Relaxed structures from a DFT study of the reaction PH3(g) → PH2* + H* (dissociative adsorption; PH2 goes to the Si atom and H to the Ge atom) at neighbouring atoms of two dimers in one row (bare Si and bare Ge) on clean Si(001)-2×1

They can include metastable forms and reference structures, such as a clean host or a free molecule. Learned potentials proposed many of the starting structures, and made any amorphous part.

A slab (GeH35PSi111), relaxed in r2SCAN+rVV10 with the first 64 atoms held:
148
Lattice="15.3748 0 0 0 15.3748 0 0 0 25" pbc="T T F"
H 1.922 0.789 6
H 5.766 0.789 6
H 9.609 0.789 6
H 13.453 0.789 6
H 1.922 3.055 6
H 5.766 3.055 6
H 9.609 3.055 6
H 13.453 3.055 6
H 1.922 4.633 6
H 5.766 4.633 6
H 9.609 4.633 6
H 13.453 4.633 6
H 1.922 6.899 6
H 5.766 6.899 6
H 9.609 6.899 6
H 13.453 6.899 6
H 1.922 8.476 6
H 5.766 8.476 6
H 9.609 8.476 6
H 13.453 8.476 6
H 1.922 10.742 6
H 5.766 10.742 6
H 9.609 10.742 6
H 13.453 10.742 6
H 1.922 12.32 6
H 5.766 12.32 6
H 9.609 12.32 6
H 13.453 12.32 6
H 1.922 14.586 6
H 5.766 14.586 6
H 9.609 14.586 6
H 13.453 14.586 6
Si 1.922 1.922 6.968
Si 5.766 1.922 6.968
Si 9.609 1.922 6.968
Si 13.453 1.922 6.968
Si 1.922 5.766 6.968
Si 5.766 5.766 6.968
Si 9.609 5.766 6.968
Si 13.453 5.766 6.968
Si 1.922 9.609 6.968
Si 5.766 9.609 6.968
Si 9.609 9.609 6.968
Si 13.453 9.609 6.968
Si 1.922 13.453 6.968
Si 5.766 13.453 6.968
Si 9.609 13.453 6.968
Si 13.453 13.453 6.968
Si 0 1.922 8.327
Si 3.844 1.922 8.327
Si 7.687 1.922 8.327
Si 11.531 1.922 8.327
Si 0 5.766 8.327
Si 3.844 5.766 8.327
Si 7.687 5.766 8.327
Si 11.531 5.766 8.327
Si 0 9.609 8.327
Si 3.844 9.609 8.327
Si 7.687 9.609 8.327
Si 11.531 9.609 8.327
Si 0 13.453 8.327
Si 3.844 13.453 8.327
Si 7.687 13.453 8.327
Si 11.531 13.453 8.327
Si 3.901 0 9.682
Si 11.595 -0.001 9.687
Si 15.356 0.003 9.683
Si 3.858 3.844 9.683
Si 7.622 3.844 9.68
Si 11.551 3.844 9.686
Si 15.315 3.844 9.685
Si 3.901 7.687 9.682
Si 7.673 7.689 9.688
Si 11.595 7.689 9.687
Si 15.356 7.685 9.683
Si 3.859 11.531 9.683
Si 7.623 11.531 9.679
Si 11.552 11.531 9.685
Si 15.312 11.531 9.678
Si 7.673 15.373 9.688
Si 1.945 0.001 10.943
Si 1.894 3.844 10.947
Si 9.577 3.844 10.935
Si 1.945 7.686 10.943
Si 1.89 11.531 10.936
Si 9.579 11.531 10.933
Si 9.642 7.696 10.953
Si 9.642 15.367 10.952
Si 5.79 0.001 11.134
Si 13.484 0.001 11.144
Si 5.735 3.843 11.138
Si 13.428 3.843 11.145
Si 5.79 7.686 11.134
Si 13.484 7.686 11.144
Si 5.738 11.531 11.135
Si 13.43 11.531 11.139
Si 1.925 1.921 12.272
Si 9.608 1.924 12.268
Si 1.925 5.766 12.272
Si 9.608 5.764 12.267
Si 1.92 9.607 12.257
Si 9.606 9.626 12.279
Si 9.607 13.437 12.279
Si 1.92 13.455 12.257
Si 5.764 1.921 12.543
Si 5.764 5.766 12.544
Si 5.761 9.607 12.537
Si 13.474 9.611 12.548
Si 5.761 13.455 12.538
Si 13.474 13.451 12.548
Si 13.46 1.923 12.555
Si 13.46 5.764 12.556
Si 3.744 1.811 13.805
Si 11.426 1.822 13.802
Si 0.115 2.025 13.812
Si 7.787 2.033 13.799
Si 0.115 5.661 13.811
Si 7.787 5.652 13.799
Si 3.744 5.877 13.806
Si 11.425 5.867 13.802
Si 3.717 9.518 13.757
Si 11.443 9.516 13.799
Si 0.123 9.734 13.811
Si 7.777 9.71 13.8
Si 0.124 13.327 13.81
Si 7.778 13.351 13.801
Si 3.717 13.544 13.756
Si 11.443 13.549 13.8
Si 8.669 0.001 14.515
Si 2.871 3.844 14.542
Si 10.527 3.844 14.54
Si 0.999 7.699 14.524
Si 8.667 7.685 14.515
Si 0.998 15.361 14.524
Si 10.575 11.532 14.569
Si 2.982 11.531 14.755
Si 3.223 7.709 15.234
Si 10.889 7.693 15.238
Si 3.223 15.353 15.233
Si 10.891 15.371 15.241
Si 0.65 3.843 15.257
Si 8.3 3.843 15.265
Si 0.624 11.53 15.32
Ge 8.269 11.53 15.392
P 4.024 11.53 16.794
H 5.437 11.532 16.758
H 3.745 10.429 17.626
H 3.741 12.625 17.63

A slab (GeH37PSi111), relaxed in r2SCAN+rVV10 with the first 64 atoms held:
150
Lattice="15.3748 0 0 0 15.3748 0 0 0 25" pbc="T T F"
H 1.922 0.789 6
H 5.766 0.789 6
H 9.609 0.789 6
H 13.453 0.789 6
H 1.922 3.055 6
H 5.766 3.055 6
H 9.609 3.055 6
H 13.453 3.055 6
H 1.922 4.633 6
H 5.766 4.633 6
H 9.609 4.633 6
H 13.453 4.633 6
H 1.922 6.899 6
H 5.766 6.899 6
H 9.609 6.899 6
H 13.453 6.899 6
H 1.922 8.476 6
H 5.766 8.476 6
H 9.609 8.476 6
H 13.453 8.476 6
H 1.922 10.742 6
H 5.766 10.742 6
H 9.609 10.742 6
H 13.453 10.742 6
H 1.922 12.32 6
H 5.766 12.32 6
H 9.609 12.32 6
H 13.453 12.32 6
H 1.922 14.586 6
H 5.766 14.586 6
H 9.609 14.586 6
H 13.453 14.586 6
Si 1.922 1.922 6.968
Si 5.766 1.922 6.968
Si 9.609 1.922 6.968
Si 13.453 1.922 6.968
Si 1.922 5.766 6.968
Si 5.766 5.766 6.968
Si 9.609 5.766 6.968
Si 13.453 5.766 6.968
Si 1.922 9.609 6.968
Si 5.766 9.609 6.968
Si 9.609 9.609 6.968
Si 13.453 9.609 6.968
Si 1.922 13.453 6.968
Si 5.766 13.453 6.968
Si 9.609 13.453 6.968
Si 13.453 13.453 6.968
Si 0 1.922 8.327
Si 3.844 1.922 8.327
Si 7.687 1.922 8.327
Si 11.531 1.922 8.327
Si 0 5.766 8.327
Si 3.844 5.766 8.327
Si 7.687 5.766 8.327
Si 11.531 5.766 8.327
Si 0 9.609 8.327
Si 3.844 9.609 8.327
Si 7.687 9.609 8.327
Si 11.531 9.609 8.327
Si 0 13.453 8.327
Si 3.844 13.453 8.327
Si 7.687 13.453 8.327
Si 11.531 13.453 8.327
Si 3.904 0.003 9.678
Si 7.675 0.002 9.688
Si 11.588 0 9.688
Si 15.353 0.001 9.687
Si 3.864 3.843 9.686
Si 7.63 3.845 9.687
Si 11.547 3.841 9.685
Si 15.315 3.842 9.679
Si 3.903 7.686 9.678
Si 7.664 7.688 9.681
Si 11.583 7.689 9.684
Si 15.355 7.687 9.685
Si 3.863 11.531 9.686
Si 7.636 11.529 9.685
Si 11.555 11.531 9.682
Si 15.315 11.532 9.68
Si 1.951 0.001 10.938
Si 1.893 3.843 10.939
Si 1.951 7.686 10.939
Si 9.625 7.698 10.944
Si 1.893 11.531 10.941
Si 9.594 11.522 10.945
Si 9.585 3.847 10.953
Si 9.636 15.371 10.96
Si 5.789 0.01 11.131
Si 5.741 3.847 11.145
Si 13.429 3.835 11.134
Si 5.784 7.681 11.134
Si 13.474 7.688 11.137
Si 5.745 11.529 11.137
Si 13.432 11.536 11.138
Si 13.476 15.373 11.148
Si 1.923 1.922 12.266
Si 9.609 1.924 12.29
Si 1.922 5.764 12.267
Si 9.578 5.777 12.257
Si 1.922 9.607 12.266
Si 9.61 9.61 12.272
Si 9.639 13.44 12.267
Si 1.921 13.455 12.266
Si 13.465 5.758 12.533
Si 5.759 9.603 12.537
Si 13.455 9.61 12.54
Si 5.75 13.463 12.528
Si 5.766 1.924 12.553
Si 13.452 1.922 12.557
Si 5.773 5.765 12.555
Si 13.443 13.453 12.558
Si 7.787 13.439 13.75
Si 3.737 1.816 13.802
Si 11.431 1.81 13.83
Si 0.11 2.029 13.803
Si 7.785 2.046 13.826
Si 0.108 5.651 13.803
Si 7.81 5.71 13.792
Si 11.423 5.798 13.753
Si 3.741 5.874 13.799
Si 3.738 9.499 13.799
Si 7.797 9.587 13.761
Si 11.42 9.608 13.774
Si 0.105 9.714 13.798
Si 0.103 13.347 13.799
Si 11.408 13.506 13.806
Si 3.736 13.566 13.801
Si 8.717 0.044 14.543
Si 2.852 3.846 14.535
Si 10.494 3.814 14.549
Si 0.987 7.685 14.534
Si 2.861 11.531 14.532
Si 0.995 15.373 14.535
Si 8.361 7.663 14.994
Si 10.769 7.692 14.995
Ge 8.429 11.521 15.038
Si 10.872 11.543 14.997
Si 8.278 3.878 15.245
Si 0.638 11.531 15.249
Si 10.928 15.348 15.247
Si 3.219 0.003 15.266
Si 0.629 3.84 15.269
Si 3.213 7.685 15.261
H 11.317 7.665 16.383
H 11.401 11.524 16.392
H 7.845 11.558 16.455
H 6.245 7.632 16.755
P 7.606 7.837 17.125
H 7.822 6.463 17.422

A slab (GeH35PSi111), relaxed in r2SCAN+rVV10 with the first 64 atoms held:
148
Lattice="15.3748 0 0 0 15.3748 0 0 0 25" pbc="T T F"
H 1.922 0.789 6
H 5.766 0.789 6
H 9.609 0.789 6
H 13.453 0.789 6
H 1.922 3.055 6
H 5.766 3.055 6
H 9.609 3.055 6
H 13.453 3.055 6
H 1.922 4.633 6
H 5.766 4.633 6
H 9.609 4.633 6
H 13.453 4.633 6
H 1.922 6.899 6
H 5.766 6.899 6
H 9.609 6.899 6
H 13.453 6.899 6
H 1.922 8.476 6
H 5.766 8.476 6
H 9.609 8.476 6
H 13.453 8.476 6
H 1.922 10.742 6
H 5.766 10.742 6
H 9.609 10.742 6
H 13.453 10.742 6
H 1.922 12.32 6
H 5.766 12.32 6
H 9.609 12.32 6
H 13.453 12.32 6
H 1.922 14.586 6
H 5.766 14.586 6
H 9.609 14.586 6
H 13.453 14.586 6
Si 1.922 1.922 6.968
Si 5.766 1.922 6.968
Si 9.609 1.922 6.968
Si 13.453 1.922 6.968
Si 1.922 5.766 6.968
Si 5.766 5.766 6.968
Si 9.609 5.766 6.968
Si 13.453 5.766 6.968
Si 1.922 9.609 6.968
Si 5.766 9.609 6.968
Si 9.609 9.609 6.968
Si 13.453 9.609 6.968
Si 1.922 13.453 6.968
Si 5.766 13.453 6.968
Si 9.609 13.453 6.968
Si 13.453 13.453 6.968
Si 0 1.922 8.327
Si 3.844 1.922 8.327
Si 7.687 1.922 8.327
Si 11.531 1.922 8.327
Si 0 5.766 8.327
Si 3.844 5.766 8.327
Si 7.687 5.766 8.327
Si 11.531 5.766 8.327
Si 0 9.609 8.327
Si 3.844 9.609 8.327
Si 7.687 9.609 8.327
Si 11.531 9.609 8.327
Si 0 13.453 8.327
Si 3.844 13.453 8.327
Si 7.687 13.453 8.327
Si 11.531 13.453 8.327
Si 3.901 0.003 9.677
Si 7.671 0.001 9.685
Si 11.585 -0.001 9.688
Si 15.354 0.001 9.686
Si 3.863 3.843 9.686
Si 7.627 3.845 9.685
Si 11.545 3.842 9.685
Si 15.315 3.842 9.678
Si 3.904 7.686 9.677
Si 7.667 7.688 9.685
Si 11.582 7.689 9.686
Si 15.357 7.687 9.684
Si 3.865 11.531 9.685
Si 7.64 11.528 9.689
Si 11.554 11.53 9.684
Si 15.317 11.532 9.679
Si 1.95 0.001 10.939
Si 1.892 3.843 10.94
Si 9.582 3.844 10.949
Si 1.952 7.686 10.939
Si 1.895 11.531 10.939
Si 9.629 7.692 10.955
Si 9.599 11.516 10.956
Si 9.631 15.367 10.957
Si 5.786 0.012 11.129
Si 13.476 0.001 11.144
Si 5.738 3.846 11.143
Si 13.429 3.836 11.131
Si 5.784 7.68 11.133
Si 13.477 7.688 11.134
Si 5.745 11.53 11.137
Si 13.434 11.538 11.135
Si 1.919 1.921 12.267
Si 9.602 1.921 12.281
Si 1.924 5.765 12.266
Si 9.574 5.768 12.267
Si 1.925 9.608 12.265
Si 9.607 9.603 12.293
Si 9.635 13.438 12.27
Si 1.92 13.454 12.266
Si 13.473 5.759 12.529
Si 5.755 9.603 12.536
Si 13.47 9.612 12.534
Si 5.747 13.467 12.526
Si 5.764 1.924 12.552
Si 13.451 1.925 12.552
Si 5.771 5.764 12.553
Si 13.449 13.456 12.553
Si 7.781 13.445 13.749
Si 3.735 1.817 13.803
Si 11.424 1.822 13.812
Si 0.105 2.03 13.805
Si 7.783 2.051 13.822
Si 0.111 5.654 13.803
Si 7.803 5.704 13.795
Si 11.439 5.797 13.757
Si 3.741 5.873 13.8
Si 3.738 9.5 13.799
Si 7.783 9.585 13.769
Si 11.449 9.614 13.781
Si 0.112 9.72 13.799
Si 0.105 13.347 13.799
Si 11.42 13.526 13.799
Si 3.734 13.568 13.801
Si 0.989 0.001 14.538
Si 8.715 0.05 14.538
Si 2.852 3.847 14.537
Si 10.491 3.825 14.542
Si 0.988 7.688 14.535
Si 2.858 11.533 14.53
Si 10.749 7.694 14.934
Si 10.856 11.556 14.938
Si 8.347 7.658 14.993
Ge 8.421 11.525 15.034
Si 10.928 15.366 15.235
Si 3.214 0.004 15.264
Si 0.628 3.843 15.266
Si 8.275 3.877 15.253
Si 3.213 7.686 15.258
Si 0.636 11.534 15.257
H 7.859 11.565 16.459
H 6.244 7.632 16.759
P 7.607 7.826 17.129
H 7.813 6.447 17.414
